HgWF6 (R-3)

HgWF6 was modelled from ZnReF6 (R-3; itself a constructed crystal) by replacing Zn by Hg, then replacing Re by W.

Method
GPAW relaxed the cell in PBEsol, with GPAW's PBE PAW data sets, plane waves to 600 eV, Gaussian smearing of 0.1 eV. That geometry also served for the hybrid HSE06 (VASP).

Computing times, on virtual CPUs of a shared Intel Xeon server
Method | k-points | One run
PBEsol (GPAW) | 8×8×8 | 2.6 min on 8 CPUs
r2SCAN-L (VASP) | 8×8×8 | not given
HSE06 (VASP) | 4×4×4 | not given
HSE06+BSE (VASP) | 6×6×6 | not given
One run is the wall time to compute the 8-atom cell from scratch, at fixed geometry with those k-points, plus any analysis of its bands, orbitals and charges, which differs between methods. The time of a method with +BSE in its name includes its semilocal bands and screening, but not the run whose gap it borrows.

The relaxed crystal lies within 0.1 Å of the higher symmetry R-3m. In a test of crystals so near a higher symmetry, about one in twenty had stopped over 1 meV per atom short of its minimum. Spin-orbit coupling is left out of the properties listed below, though the crystal holds Hg and W. Optical values are for the mean permittivity over polarisations, from direct transitions, broadened by 0.1 eV or more, and lack excitons, local fields and phonons. They have a k-mesh of their own (12×12×12), which can leave them a few per cent off. For HSE06 they come from the transitions of PBEsol, all moved by the difference between the direct gaps, which can jump by a few tenths of an eV where that gap changes its k-point or its bands. The onset of absorption is not the band gap. In tests on known crystals, it was typically 23% too low in PBEsol and 8% too low in r2SCAN, but 9% too high with the hybrid HSE06. In tests on transparent crystals, the index at 589 nm was typically 11% too high in PBEsol and 6% too high in r2SCAN, and 3 or 4% off with the hybrid HSE06. In tests on known crystals, the index and extinction at 193 nm were typically 0.1 off, and at times 0.6. A method whose gap is too narrow can find absorption in a crystal that is really transparent at that wavelength.

Structure
The crystal is trigonal, R-3 (No. 148, hexagonal axes), with a = 5.791 Å, c = 19.716 Å. Its sites are F 18f (0.0333, 0.5099, 0.1125); Hg 3a (0, 0, 0); W 3b (0, 0, 1/2). W has 6 F at 1.85 Å.

Properties
Band gap (eV): PBEsol gives 1.44, HSE06 gives 1.91
Formation energy (eV/atom): PBEsol gives −2.293
Volume per atom (Å³): PBEsol gives 23.86
Onset of strong absorption (10 per μm), in eV: PBEsol gives 1.51, HSE06 gives 1.95
Reflectance at 589 nm (%): PBEsol gives 3.2, HSE06 gives 18.3
Refractive index at 589 nm: PBEsol gives 1.43, HSE06 gives 1.59
Extinction coefficient at 193 nm: PBEsol gives 1.03, HSE06 gives 1.71

In PBEsol the gap is direct; the valence edge is mainly Hg s; the conduction edge is mainly W d and F p. Local-orbital PBEsol in the program SIESTA has no result, as it relaxes the crystal to another structure. The machine-learned potential MACE-MPA-0 has no result, as it relaxes the crystal to another structure. Excitons were added by the Bethe-Salpeter equation (HSE06+BSE, in VASP), on r2SCAN bands moved rigidly to the gap of HSE06. In tests, such excitons' binding energies lay 10 to 90% above those of published calculations. The ions are held still. In a polar crystal their screening weakens the real binding, at times severalfold if it is well under 1 eV. HSE06's gap is often 1 to 3 eV too narrow in a wide-gap crystal, and about 1 eV in a thin film, which puts the excitons too low by as much, and an index up to 15% too high. In HSE06+BSE, the lowest direct exciton's binding energy is 1.39 eV and the lowest bright exciton's energy is 0.52 eV. The binding energy counts from the smallest direct gap, and that exciton is bright.